Relaxed structures from a DFT study of interstitial Mo in HfO2 (P21/c)

They can include metastable forms and reference structures, such as a clean host or a free molecule. Learned potentials proposed many of the starting structures, and made any amorphous part.

A periodic cell (Hf48MoO96), relaxed in HSE06:
145
Lattice="-4.2489 10.3633 -5.2169 4.2489 10.3633 5.2169 11.0918 -5.1816 -5.2374" pbc="T T T"
Hf 7.693 5.333 -8.885
O 6.15 6.515 -7.942
O 6.58 3.84 -7.705
O 6.657 9.023 -7.724
O 8.507 0.9 -7.068
O 8.488 6.027 -7.045
O 3.351 6.084 -7.04
O 8.464 11.233 -7.017
Hf 5.06 4.976 -6.746
Hf 5.085 10.139 -6.748
Hf 7.32 2.382 -6.328
Hf 7.321 7.539 -6.331
Hf 2.179 7.566 -6.313
O 9.015 -1.716 -6.024
O 3.884 3.483 -6.034
O 9.029 8.636 -6.049
O 3.872 8.674 -6.001
O 8.997 3.494 -5.949
O -1.317 8.859 -5.892
O 10.862 -3.933 -5.356
O 5.759 1.262 -5.39
O 10.859 6.431 -5.383
O 10.848 11.634 -5.353
O 10.852 1.244 -5.324
O 0.628 6.443 -5.333
O 5.736 6.437 -5.344
O 5.723 11.613 -5.333
O 6.208 3.925 -5.117
O 6.214 9.094 -5.124
O 0.997 9.17 -5.089
O 8.069 1.697 -4.452
Mo -0.729 10.479 -4.456
O 2.932 6.891 -4.434
O 8.053 6.889 -4.442
O -2.185 12.097 -4.366
O 2.939 12.071 -4.435
O 8.028 12.083 -4.429
Hf 4.657 2.804 -4.173
Hf 9.765 7.978 -4.163
Hf 9.774 -2.392 -4.147
Hf 9.768 2.814 -4.13
Hf -0.447 7.874 -4.077
Hf 4.662 7.971 -4.145
Hf 4.643 13.17 -4.132
Hf 9.734 13.165 -4.144
Hf -0.436 13.294 -4.145
Hf 6.91 0.207 -3.747
Hf 11.966 0.217 -3.692
Hf 1.783 5.375 -3.693
Hf 6.879 5.389 -3.71
Hf 11.983 5.397 -3.726
Hf 6.864 10.57 -3.713
Hf 11.986 10.57 -3.721
Hf 6.864 15.769 -3.711
Hf 1.815 10.558 -3.636
O 8.604 -0.892 -3.415
O 3.478 4.283 -3.408
O 8.57 4.287 -3.39
O 3.489 9.435 -3.368
O 8.593 9.491 -3.449
O 3.457 14.662 -3.395
O 8.564 14.68 -3.422
O -1.871 9.153 -3.222
O 5.358 1.336 -2.823
O 10.416 6.51 -2.754
O 0.165 11.733 -2.819
O 10.434 11.691 -2.762
O 10.411 1.331 -2.718
O 0.218 6.445 -2.686
O 5.312 6.509 -2.735
O 5.296 11.69 -2.725
O 5.297 16.881 -2.736
O 5.807 -1.348 -2.541
O 0.677 3.831 -2.49
O 5.789 3.845 -2.51
O 10.895 3.852 -2.502
O 5.802 9.026 -2.508
O 10.901 9.022 -2.525
O 0.682 14.246 -2.494
O 5.774 14.216 -2.503
O 0.731 8.939 -2.406
O 2.537 1 -1.947
O 2.561 16.52 -1.855
O 7.632 0.879 -1.844
O 2.54 6.06 -1.822
O 7.623 6.061 -1.834
O 12.724 6.057 -1.833
O 2.501 11.237 -1.776
O 7.623 11.244 -1.847
Hf 4.245 -0.144 -1.693
Hf -0.881 10.083 -1.55
Hf 9.338 10.152 -1.562
Hf -0.893 4.956 -1.509
Hf 4.244 4.974 -1.531
Hf 9.335 4.971 -1.535
Hf 4.233 10.126 -1.51
Hf 4.215 15.337 -1.533
Hf -0.901 15.351 -1.509
Hf 1.32 2.379 -1.096
Hf 6.473 2.381 -1.119
Hf 11.536 2.378 -1.094
Hf 6.451 7.558 -1.105
Hf 11.558 7.557 -1.112
Hf 6.436 12.732 -1.109
Hf 1.322 12.754 -1.085
Hf 1.328 17.95 -1.069
Hf 1.351 7.518 -1.046
O 3.017 3.517 -0.777
O 8.161 3.479 -0.792
O 13.244 3.467 -0.819
O 3.049 8.643 -0.771
O 8.166 8.651 -0.832
O 3.016 13.862 -0.789
O 4.874 1.374 -0.251
O 9.991 6.446 -0.135
O 4.877 6.464 -0.115
O 4.863 11.627 -0.119
O 0.243 3.916 0.124
O 10.458 3.928 0.108
O 5.378 3.983 0.097
O 0.238 9.095 0.139
O 5.36 9.11 0.096
O 10.474 9.111 0.077
O 0.238 14.29 0.107
O 5.347 14.286 0.11
O 0.191 19.448 0.123
O 7.216 6.882 0.75
O 7.209 12.048 0.729
O 2.112 17.157 0.718
O 2.08 6.893 0.844
O 12.299 6.895 0.777
O 2.057 12.096 0.796
Hf 3.791 7.996 1.098
Hf 8.914 7.986 1.05
Hf 3.776 13.176 1.089
Hf 6.024 5.441 1.521
Hf 5.981 10.601 1.492
O 2.605 4.347 1.826
O 7.672 9.438 1.769
O 2.607 9.498 1.808
O 2.601 14.647 1.838
O 4.453 6.532 2.508
O 4.414 11.697 2.489
O 4.918 9.052 2.72
Hf 3.34 10.147 3.698

A periodic cell (Hf48MoO96, charge +1, net moment 1 μB), relaxed in HSE06:
145
Lattice="-4.2489 10.3633 -5.2169 4.2489 10.3633 5.2169 11.0918 -5.1816 -5.2374" pbc="T T T"
Hf 7.648 5.344 -8.88
O 6.143 6.516 -7.942
O 6.59 3.844 -7.705
O 6.657 9.026 -7.726
O 8.506 0.903 -7.069
O 8.476 6.036 -7.046
O 3.356 6.078 -7.037
O 8.472 11.242 -7.035
Hf 5.059 4.97 -6.736
Hf 5.087 10.144 -6.748
Hf 7.305 2.372 -6.327
Hf 2.193 7.555 -6.316
Hf 7.313 7.552 -6.324
O 9.018 -1.709 -6.023
O 3.883 3.479 -6.025
O 9.025 8.643 -6.046
O 3.874 8.676 -6.003
O 8.984 3.489 -5.948
O -1.309 8.853 -5.889
O 5.752 1.262 -5.385
O 10.862 6.438 -5.384
O 10.845 11.632 -5.358
O 10.868 -3.931 -5.346
O 10.85 1.255 -5.337
O 0.625 6.446 -5.336
O 5.733 6.441 -5.341
O 5.728 11.619 -5.336
O 6.207 3.925 -5.116
O 6.213 9.097 -5.121
O 0.998 9.181 -5.091
O 8.066 1.698 -4.452
Mo -0.715 10.466 -4.473
O 2.966 12.094 -4.453
O 2.93 6.898 -4.432
O 8.057 6.888 -4.445
O -2.162 12.054 -4.354
O 8.03 12.081 -4.433
Hf 4.654 2.805 -4.166
Hf 9.76 7.987 -4.159
Hf 9.77 -2.381 -4.148
Hf 9.765 2.804 -4.12
Hf -0.47 7.845 -4.105
Hf 4.664 7.972 -4.145
Hf 4.67 13.187 -4.135
Hf 9.731 13.16 -4.145
Hf -0.433 13.302 -4.146
Hf 6.915 0.206 -3.753
Hf 11.969 0.224 -3.706
Hf 1.785 5.378 -3.692
Hf 6.879 5.392 -3.71
Hf 11.992 5.4 -3.717
Hf 1.868 10.603 -3.681
Hf 6.862 10.575 -3.71
Hf 11.978 10.561 -3.716
Hf 6.874 15.769 -3.714
O 8.607 -0.885 -3.417
O 3.477 4.29 -3.404
O 8.575 4.291 -3.398
O 3.488 9.45 -3.378
O 8.588 9.492 -3.444
O 3.46 14.662 -3.396
O 8.573 14.679 -3.417
O -1.855 9.207 -3.235
O 0.146 11.677 -2.857
O 5.357 1.331 -2.818
O 10.423 6.515 -2.756
O 10.43 11.692 -2.758
O 10.414 1.33 -2.723
O 0.218 6.463 -2.694
O 5.31 6.51 -2.734
O 5.295 11.696 -2.725
O 5.302 16.875 -2.738
O 5.825 -1.362 -2.551
O 0.68 3.835 -2.49
O 5.787 3.848 -2.511
O 10.898 3.852 -2.506
O 0.627 9.007 -2.467
O 5.792 9.03 -2.505
O 10.899 9.026 -2.525
O 0.675 14.221 -2.498
O 5.782 14.217 -2.503
O 2.546 0.957 -1.883
O 2.556 16.517 -1.853
O 7.632 0.883 -1.846
O 2.53 6.074 -1.821
O 7.624 6.067 -1.839
O 12.733 6.064 -1.834
O 7.618 11.245 -1.839
O 2.502 11.256 -1.809
Hf 4.29 -0.173 -1.714
Hf 9.331 10.152 -1.558
Hf -0.894 4.96 -1.51
Hf 4.235 4.984 -1.532
Hf 9.34 4.979 -1.543
Hf -0.921 10.094 -1.469
Hf 4.237 10.139 -1.509
Hf -0.904 15.349 -1.513
Hf 4.218 15.337 -1.539
Hf 1.32 2.379 -1.099
Hf 6.487 2.397 -1.131
Hf 11.542 2.379 -1.099
Hf 1.335 7.551 -1.073
Hf 6.449 7.559 -1.107
Hf 11.561 7.563 -1.114
Hf 6.434 12.733 -1.101
Hf 1.335 12.76 -1.078
Hf 1.315 17.945 -1.078
O 3.019 3.508 -0.775
O 8.171 3.49 -0.8
O 13.249 3.468 -0.817
O 3.027 8.669 -0.786
O 8.163 8.65 -0.831
O 3.017 13.866 -0.784
O 4.898 1.358 -0.24
O 9.996 6.449 -0.139
O 4.873 6.469 -0.119
O 4.863 11.627 -0.113
O 0.25 3.914 0.121
O 10.47 3.935 0.104
O 5.376 3.983 0.096
O 0.229 9.1 0.136
O 5.351 9.114 0.101
O 10.475 9.111 0.072
O 0.237 14.288 0.106
O 5.347 14.29 0.11
O 0.195 19.452 0.129
O 7.215 6.88 0.746
O 2.096 17.16 0.719
O 2.07 6.902 0.81
O 12.302 6.899 0.777
O 2.067 12.091 0.791
O 7.2 12.053 0.756
Hf 8.921 7.973 1.039
Hf 3.784 7.994 1.087
Hf 3.784 13.179 1.091
Hf 6.029 5.442 1.517
Hf 5.988 10.592 1.507
O 2.605 4.344 1.817
O 7.684 9.432 1.772
O 2.608 9.496 1.813
O 2.604 14.652 1.836
O 4.45 6.526 2.5
O 4.434 11.7 2.498
O 4.917 9.047 2.723
Hf 3.342 10.146 3.7

A periodic cell (Hf48MoO96, charge +2, net moment 2 μB), relaxed in HSE06:
145
Lattice="-4.2489 10.3633 -5.2169 4.2489 10.3633 5.2169 11.0918 -5.1816 -5.2374" pbc="T T T"
Hf 7.751 5.402 -8.921
O 6.178 6.517 -7.947
O 6.661 9.034 -7.752
O 6.679 3.857 -7.726
O 8.482 0.889 -7.019
O 3.352 6.015 -7.012
O 8.498 6.054 -7.033
O 8.476 11.248 -7.046
Hf 5.09 4.969 -6.767
Hf 5.085 10.148 -6.768
Hf 7.318 2.398 -6.312
Hf 2.187 7.549 -6.32
Hf 7.312 7.566 -6.331
O 3.914 3.419 -6.065
O 3.93 8.604 -6.081
O 9.023 -1.719 -6.033
O 9.11 3.463 -6.017
O -1.202 8.632 -6.027
O 9.025 8.653 -6.045
O 5.747 6.43 -5.355
O 5.749 11.622 -5.353
O 10.846 -3.916 -5.335
O 5.752 1.261 -5.339
O 10.863 1.292 -5.345
O 0.622 6.418 -5.325
O 10.81 6.472 -5.303
O 0.615 11.605 -5.33
O 10.848 11.633 -5.345
O 6.232 9.115 -5.164
O 6.205 3.921 -5.122
O 1.111 9.098 -5.126
O 8.043 1.763 -4.396
O 2.934 6.901 -4.428
O 8.019 6.937 -4.406
O -2.182 12.095 -4.414
O 2.932 12.074 -4.419
O 8.062 12.108 -4.434
Hf 4.677 7.94 -4.203
Hf 4.651 13.162 -4.153
Hf 9.77 -2.367 -4.142
Hf 4.639 2.784 -4.149
Hf 9.746 2.79 -4.143
Hf -0.459 7.986 -4.137
Hf 9.743 8.008 -4.146
Hf -0.471 13.175 -4.145
Hf 9.784 13.184 -4.149
Hf 6.928 10.579 -3.767
Hf 6.867 0.213 -3.694
Hf 11.989 0.221 -3.72
Hf 1.766 5.39 -3.71
Hf 6.873 5.386 -3.714
Hf 1.753 10.565 -3.74
Hf 11.975 10.596 -3.694
Hf 6.872 15.761 -3.693
Hf 11.781 5.434 -3.501
O 3.522 9.497 -3.493
O 8.637 9.553 -3.454
O 8.606 -0.833 -3.449
O 3.475 4.293 -3.442
O 8.622 4.348 -3.436
O -1.61 9.511 -3.409
O 3.481 14.66 -3.415
O 8.609 14.691 -3.437
O 5.35 11.691 -2.755
O 5.278 1.325 -2.735
O 10.425 1.345 -2.741
O 0.196 6.514 -2.719
O 5.295 6.493 -2.74
O 0.217 11.711 -2.707
O 10.421 11.723 -2.72
O 5.296 16.875 -2.71
O 10.309 6.586 -2.646
O 5.897 8.959 -2.598
O 5.779 -1.335 -2.514
O 0.669 3.849 -2.505
O 5.785 3.822 -2.524
O 10.856 3.854 -2.489
O 0.706 9.029 -2.518
O 10.911 9.052 -2.504
O 0.661 14.227 -2.504
O 5.781 14.2 -2.503
O 2.475 0.853 -1.814
O 7.596 0.854 -1.807
O 2.507 6.027 -1.825
O 7.569 5.993 -1.79
O 12.683 6.048 -1.751
O 7.584 11.197 -1.808
O 2.544 11.259 -1.846
O 2.497 16.4 -1.804
Hf 4.425 10.112 -1.743
Hf 4.231 4.949 -1.55
Hf 4.206 -0.22 -1.54
Hf -0.901 4.973 -1.514
Hf 9.278 4.967 -1.477
Hf -0.864 10.183 -1.534
Hf 9.333 10.159 -1.53
Hf 4.217 15.324 -1.524
Hf -0.914 15.353 -1.523
Hf 1.325 2.378 -1.086
Hf 6.422 2.361 -1.096
Hf 11.555 2.383 -1.092
Hf 1.324 7.518 -1.128
Hf 6.463 7.537 -1.098
Hf 1.262 12.841 -1.085
Hf 6.46 12.755 -1.101
Hf 1.337 17.915 -1.079
Hf 11.529 7.605 -1.041
O 3.122 8.577 -0.906
O 3.052 3.447 -0.82
O 8.144 3.437 -0.81
O 13.274 3.471 -0.825
O 8.187 8.608 -0.838
O 3.017 13.82 -0.784
O 4.876 6.416 -0.112
O 9.974 6.43 -0.08
O 4.631 11.512 -0.084
Mo 2.557 10.363 -0.004
O 0.243 3.946 0.101
O 5.358 3.912 0.101
O 10.457 3.923 0.109
O 5.396 9.073 0.058
O 10.458 9.116 0.111
O 0.483 9.215 0.077
O 0.239 14.311 0.105
O 5.343 14.253 0.101
O 0.25 19.486 0.106
O 2.097 6.907 0.777
O 7.181 6.893 0.801
O 12.276 6.941 0.837
O 7.096 12.082 0.773
O 2.062 17.28 0.813
O 1.992 12.15 0.899
Hf 3.852 7.886 1.079
Hf 8.894 7.979 1.087
Hf 3.79 13.209 1.121
Hf 6.029 5.374 1.516
Hf 5.979 10.544 1.527
O 2.617 4.327 1.797
O 2.57 9.468 1.839
O 7.708 9.491 1.789
O 2.608 14.7 1.818
O 4.454 6.5 2.497
O 4.408 11.698 2.511
O 4.897 9.016 2.7
Hf 3.361 10.162 3.733

A periodic cell (Hf48MoO96, charge +5, net moment 1 μB), relaxed in HSE06:
145
Lattice="-4.2489 10.3633 -5.2169 4.2489 10.3633 5.2169 11.0918 -5.1816 -5.2374" pbc="T T T"
Hf 7.682 5.302 -8.828
O 6.154 6.509 -7.906
O 6.633 3.828 -7.724
O 6.627 9.032 -7.685
O 8.496 0.847 -7.054
O 3.356 6.045 -7.03
O 8.46 6.016 -6.998
O 8.485 11.232 -7.046
Hf 5.068 4.989 -6.749
Hf 5.079 10.161 -6.711
Hf 7.378 2.374 -6.361
Hf 2.209 7.566 -6.334
Hf 7.315 7.57 -6.3
O 9.056 8.639 -6.058
O 9.042 -1.74 -5.993
O 9.075 3.419 -6.048
O 3.939 3.455 -5.961
O 3.918 8.626 -6.039
O -1.264 8.749 -6.013
O 5.776 1.27 -5.378
O 0.629 6.357 -5.351
O 10.873 6.442 -5.359
O 0.6 11.616 -5.35
O 10.848 11.596 -5.355
O 10.85 1.222 -5.329
O 5.743 6.441 -5.314
O 5.71 11.62 -5.315
O 10.741 -4.034 -5.248
O 6.335 3.961 -5.167
O 1.092 9.081 -5.135
O 6.225 9.115 -5.099
O 11.275 -1.298 -5.007
O 8.028 1.737 -4.424
O 2.956 6.902 -4.446
O 8.064 6.948 -4.413
O -2.162 12.016 -4.353
O 2.893 12.113 -4.427
O 8.033 12.063 -4.425
Hf 4.965 2.79 -4.264
Hf 9.793 7.996 -4.159
Hf 9.762 2.799 -4.124
Hf -0.506 8.04 -4.146
Hf 4.685 7.996 -4.148
Hf -0.405 13.129 -4.103
Hf 9.738 13.126 -4.124
Hf 4.624 13.155 -4.135
Hf 9.651 -2.388 -4.032
Hf 6.89 0.202 -3.702
Hf 11.976 0.219 -3.662
Hf 6.936 5.437 -3.71
Hf 11.949 5.375 -3.707
Hf 1.699 5.592 -3.708
Hf 1.773 10.559 -3.709
Hf 6.876 10.567 -3.691
Hf 11.994 10.561 -3.745
Hf 6.86 15.736 -3.696
O 3.449 14.712 -3.474
O 8.57 -0.857 -3.391
O 3.468 4.204 -3.39
O 8.624 4.331 -3.438
O -1.671 9.464 -3.37
O 3.482 9.494 -3.441
O 8.613 9.503 -3.423
O 8.574 14.651 -3.399
Mo 2.29 2.813 -2.915
O 5.322 1.354 -2.76
O 10.461 11.679 -2.754
O 10.403 1.334 -2.708
O 5.295 6.5 -2.724
O 10.431 6.515 -2.737
O 0.175 6.553 -2.722
O 0.195 11.711 -2.722
O 5.321 11.709 -2.724
O 5.299 16.896 -2.743
O 5.798 3.873 -2.562
O 5.771 -1.323 -2.515
O 10.913 3.848 -2.488
O 5.787 9.027 -2.505
O 10.939 9.023 -2.534
O 0.668 9.052 -2.509
O 0.691 14.212 -2.533
O 5.747 14.231 -2.399
O 0.816 3.929 -2.332
O 2.579 1.115 -1.939
O 2.542 6.094 -1.859
O 2.464 16.471 -1.869
O 7.589 0.855 -1.799
O 7.618 6.049 -1.817
O 12.768 6.094 -1.848
O 2.523 11.259 -1.844
O 7.636 11.25 -1.775
Hf 4.131 15.424 -1.654
Hf 4.209 10.139 -1.554
Hf 9.359 10.135 -1.567
Hf 4.265 -0.218 -1.544
Hf -0.95 4.982 -1.468
Hf 9.335 4.964 -1.523
Hf 4.29 5.059 -1.523
Hf -0.89 10.148 -1.498
Hf -0.891 15.329 -1.542
Hf 6.455 2.379 -1.111
Hf 11.509 2.352 -1.081
O 2.981 3.377 -1.093
Hf 1.304 7.579 -1.077
Hf 6.472 7.568 -1.108
Hf 11.545 7.556 -1.107
Hf 1.325 12.732 -1.124
Hf 6.447 12.73 -1.127
Hf 1.289 17.943 -1.068
O 13.233 3.441 -0.796
O 8.154 3.452 -0.826
O 3.011 8.662 -0.803
O 8.161 8.662 -0.819
O 3.157 13.837 -0.807
Hf 1.087 2.341 -0.674
O 4.869 6.448 -0.121
O 9.979 6.44 -0.132
O 4.954 11.556 -0.118
O 5.258 3.934 0.057
O 10.446 3.908 0.138
O 5.325 9.037 0.09
O 0.243 9.093 0.126
O 10.475 9.119 0.083
O 0.299 14.278 0.086
O 0.214 19.421 0.132
O 5.603 14.022 0.556
O 2.078 12.023 0.746
O 2.052 6.884 0.783
O 7.177 6.921 0.78
O 12.246 6.894 0.81
O 2.093 17.238 0.76
O 7.241 12.077 0.907
Hf 8.911 7.982 1.042
Hf 3.667 13.133 1.039
Hf 3.722 7.968 1.066
Hf 5.967 5.434 1.477
Hf 5.95 10.38 1.473
O 2.621 4.282 1.724
O 2.615 9.499 1.829
O 7.708 9.499 1.805
O 2.681 14.664 1.841
O 4.417 6.55 2.485
O 4.671 11.906 2.482
O 4.912 9.101 2.735
Hf 3.254 10.065 3.738

A periodic cell (Hf48MoO96, charge +6), relaxed in HSE06:
145
Lattice="-4.2489 10.3633 -5.2169 4.2489 10.3633 5.2169 11.0918 -5.1816 -5.2374" pbc="T T T"
Hf 7.735 4.988 -8.008
O 6.262 6.411 -7.881
O 6.638 9.019 -7.701
O 6.335 3.685 -7.543
O 3.32 6.078 -7.054
O 8.513 11.287 -7.091
O 8.459 0.888 -7.041
O 8.723 6.317 -6.958
Hf 5.075 10.148 -6.71
O 8.763 3.77 -6.583
Hf 4.906 4.973 -6.633
Hf 7.236 2.303 -6.27
Hf 2.217 7.572 -6.313
Hf 7.286 7.636 -6.228
O 9.072 -1.759 -5.998
O 3.922 8.639 -6.022
O -1.307 8.871 -5.961
O 3.83 3.471 -5.929
O 8.965 8.767 -5.934
Mo -2.457 10.3 -5.403
O 5.737 1.237 -5.303
O 10.799 1.244 -5.34
O 5.731 6.441 -5.312
O 0.6 6.488 -5.339
O 10.917 6.471 -5.319
O 0.645 11.624 -5.348
O 5.752 11.621 -5.337
O 10.854 11.647 -5.34
O 1.099 9.099 -5.175
O 6.194 3.916 -5.051
O 6.202 9.105 -5.075
O 8.121 1.76 -4.476
O -2.149 11.856 -4.502
O 2.938 6.891 -4.437
O 8.052 6.906 -4.403
O 8.03 12.045 -4.429
O 2.947 12.103 -4.426
Hf 9.762 -2.404 -4.096
Hf 4.643 2.807 -4.106
Hf -0.376 7.909 -4.13
Hf 4.649 7.972 -4.106
Hf 9.748 8.021 -4.113
Hf 9.634 13.12 -4.064
Hf -0.374 13.21 -4.123
Hf 4.674 13.175 -4.141
Hf 9.835 2.766 -4.043
Hf 6.951 0.215 -3.747
Hf 11.973 0.172 -3.682
Hf 1.784 5.399 -3.717
Hf 6.888 5.387 -3.691
Hf 11.98 5.435 -3.744
O -1.562 9.7 -3.745
Hf 1.803 10.595 -3.726
Hf 6.835 10.558 -3.657
Hf 11.968 10.567 -3.711
Hf 6.85 15.76 -3.731
O 8.64 4.299 -3.469
O 8.638 -0.892 -3.44
O 3.443 4.274 -3.371
O 3.467 9.491 -3.426
O 8.55 9.467 -3.357
O 8.514 14.649 -3.367
O 3.488 14.69 -3.429
O 5.352 1.323 -2.737
O 10.429 1.337 -2.702
O 0.183 6.525 -2.724
O 5.303 6.497 -2.71
O 10.432 6.511 -2.747
O 10.408 11.646 -2.729
O 0.22 11.733 -2.731
O 5.282 11.689 -2.725
O 5.294 16.9 -2.733
O 5.893 -1.333 -2.556
O 5.777 3.841 -2.479
O 10.971 3.846 -2.514
O 0.626 3.96 -2.535
O 0.614 9.03 -2.543
O 5.757 9.028 -2.452
O 10.902 9.034 -2.514
O 5.791 14.204 -2.516
O 0.67 14.266 -2.509
O 12.728 6.135 -1.913
O 7.626 0.867 -1.845
O 2.488 6.037 -1.818
O 7.63 6.045 -1.808
O 2.465 11.219 -1.818
O 7.622 11.272 -1.808
O 2.541 16.46 -1.824
O 2.521 0.864 -1.661
Hf 4.496 -0.181 -1.632
Hf 4.267 15.339 -1.56
Hf -0.974 4.987 -1.52
Hf 4.234 4.975 -1.538
Hf 9.356 4.987 -1.549
Hf 9.306 10.141 -1.524
Hf 4.185 10.152 -1.522
Hf -0.702 10.279 -1.477
Hf -0.926 15.318 -1.51
Hf 1.275 2.63 -1.208
Hf 6.501 2.412 -1.092
Hf 11.555 2.373 -1.083
Hf 1.286 7.509 -1.128
Hf 6.452 7.543 -1.089
Hf 11.537 7.596 -1.096
Hf 6.405 12.723 -1.088
Hf 1.376 12.802 -1.089
Hf 1.298 17.78 -1.09
O 3.047 3.435 -0.766
O 8.199 3.463 -0.831
O 2.984 8.62 -0.846
O 8.125 8.676 -0.765
O 3.059 13.861 -0.832
O 13.356 3.478 -0.74
O 0.068 1.091 -0.346
O 4.865 6.426 -0.119
O 10.007 6.46 -0.131
O 4.876 11.605 -0.144
O 0.265 3.85 0.127
O 5.361 3.928 0.121
O 10.492 3.931 0.08
O 0.132 9.094 0.077
O 10.494 9.104 0.09
O 0.239 14.303 0.104
O 5.355 14.314 0.093
O 5.295 9.078 0.217
O 0.438 19.534 0.494
O 2.016 6.84 0.742
O 12.388 6.819 0.748
O 7.189 6.909 0.788
O 2.114 12.071 0.766
O 2.106 17.292 0.787
O 7.176 12.041 0.856
Hf 3.694 7.89 0.965
Hf 3.781 13.202 1.046
Hf 8.897 7.989 1.063
Hf 6.043 5.414 1.506
Hf 5.989 10.571 1.48
O 2.57 4.218 1.838
O 2.69 9.477 1.794
O 2.575 14.67 1.82
O 7.732 9.483 1.901
O 4.547 11.795 2.41
O 4.462 6.626 2.489
O 5.098 9.308 3.227
Hf 3.202 10.183 3.628

A periodic cell (Hf48MoO96, charge -4), relaxed in HSE06:
145
Lattice="-4.2489 10.3633 -5.2169 4.2489 10.3633 5.2169 11.0918 -5.1816 -5.2374" pbc="T T T"
Hf 7.612 5.376 -8.91
O 6.053 6.567 -7.896
O 6.556 3.804 -7.696
O 6.667 9.06 -7.731
O 8.499 0.874 -7.054
O 3.346 6.008 -7.055
O 8.44 11.234 -6.983
O 8.358 5.945 -6.903
Hf 5.084 10.13 -6.758
Hf 5.07 4.976 -6.743
Hf 7.325 2.366 -6.316
Hf 7.309 7.546 -6.342
Hf 2.179 7.551 -6.341
O -1.029 8.359 -6.292
O 3.977 8.574 -6.078
O 9.055 8.615 -6.075
O 9.011 -1.705 -6.048
O 9.015 3.444 -5.98
O 3.9 3.473 -6.043
O 5.751 1.247 -5.366
O 10.74 -3.922 -5.317
O 10.844 1.275 -5.346
O 0.667 6.383 -5.339
O 5.755 6.414 -5.318
O 10.849 6.449 -5.321
O 5.726 11.608 -5.344
O 10.836 11.619 -5.338
O 0.644 11.704 -5.335
O 6.205 3.908 -5.088
O 1.398 8.991 -5.148
O 6.232 9.1 -5.125
O 2.999 6.813 -4.453
O 8.044 1.717 -4.417
O 8.03 6.945 -4.391
O 2.954 12.068 -4.432
O 8.014 12.098 -4.426
Hf -0.403 8.137 -4.262
Mo -1.01 10.877 -4.288
Hf 9.795 -2.359 -4.156
Hf 9.762 2.82 -4.152
Hf 4.644 7.962 -4.162
Hf 9.781 7.979 -4.157
Hf 4.643 2.788 -4.142
Hf 4.63 13.157 -4.15
Hf 9.741 13.158 -4.147
Hf -0.455 13.367 -4.068
O -2.484 12.477 -3.981
Hf 6.862 0.201 -3.695
Hf 11.966 0.238 -3.71
Hf 1.741 5.384 -3.687
Hf 6.871 5.398 -3.706
Hf 11.979 5.397 -3.716
Hf 1.7 10.52 -3.714
Hf 6.868 10.564 -3.725
Hf 12.03 10.614 -3.728
Hf 6.869 15.774 -3.716
O 8.612 9.514 -3.467
O 8.579 14.69 -3.458
O 8.603 -0.855 -3.435
O 3.465 4.256 -3.381
O 8.589 4.329 -3.419
O 3.495 9.438 -3.405
O 3.479 14.673 -3.428
O -1.891 9.258 -3.25
O 10.432 11.677 -2.752
O 5.365 1.359 -2.749
O 10.412 1.351 -2.733
O 0.223 6.521 -2.719
O 5.312 6.517 -2.719
O 10.411 6.515 -2.733
O 5.31 11.688 -2.742
O 0.232 11.782 -2.671
O 5.281 16.868 -2.748
O 5.807 -1.347 -2.561
O 0.668 3.84 -2.526
O 5.793 3.862 -2.491
O 10.889 3.861 -2.509
O 5.819 9.026 -2.515
O 10.898 9.018 -2.518
O 5.778 14.209 -2.523
O 0.73 9.01 -2.436
O 0.692 14.276 -2.448
O 2.69 1.161 -2.166
O 7.636 11.237 -1.874
O 7.635 0.858 -1.811
O 7.609 6.048 -1.803
O 12.715 6.044 -1.815
O 2.533 6.073 -1.814
O 2.529 11.241 -1.803
O 2.463 16.321 -1.787
Hf -0.934 10.145 -1.594
Hf 4.205 10.132 -1.554
Hf 9.347 10.147 -1.56
Hf 4.085 -0.176 -1.499
Hf -0.837 4.948 -1.541
Hf 4.225 4.964 -1.523
Hf 9.331 4.976 -1.53
Hf 4.223 15.32 -1.518
Hf -0.899 15.372 -1.482
Hf 6.441 2.358 -1.084
Hf 11.53 2.388 -1.099
Hf 1.311 7.554 -1.092
Hf 6.436 7.566 -1.093
Hf 11.564 7.565 -1.098
Hf 1.345 12.734 -1.068
Hf 6.446 12.732 -1.134
Hf 1.364 17.933 -1.097
Hf 1.492 2.146 -0.853
O 8.172 3.454 -0.828
O 13.231 3.462 -0.838
O 3.045 8.646 -0.796
O 8.163 8.641 -0.84
O 3.071 13.804 -0.789
O 3.035 3.531 -0.709
O 9.98 6.442 -0.133
O 4.859 6.46 -0.11
O 4.875 11.622 -0.129
O 10.455 3.93 0.097
O 0.212 3.981 0.109
O 5.423 3.986 0.103
O 0.245 9.111 0.132
O 5.349 9.103 0.074
O 10.462 9.114 0.077
O 0.254 14.297 0.129
O 5.378 14.253 0.102
O 0.152 19.405 0.096
O 7.246 12.021 0.625
O 2.049 6.948 0.831
O 7.183 6.907 0.796
O 12.27 6.94 0.798
O 2.079 12.079 0.82
O 2.081 17.278 0.756
Hf 3.786 8.005 1.083
Hf 8.897 8.02 1.095
Hf 3.825 13.161 1.126
Hf 6.019 5.42 1.532
Hf 6.01 10.62 1.465
O 7.676 9.476 1.74
O 2.663 4.53 1.832
O 2.614 9.5 1.811
O 2.61 14.658 1.798
O 4.458 6.569 2.514
O 4.441 11.649 2.516
O 4.954 9.061 2.714
Hf 3.373 10.148 3.703
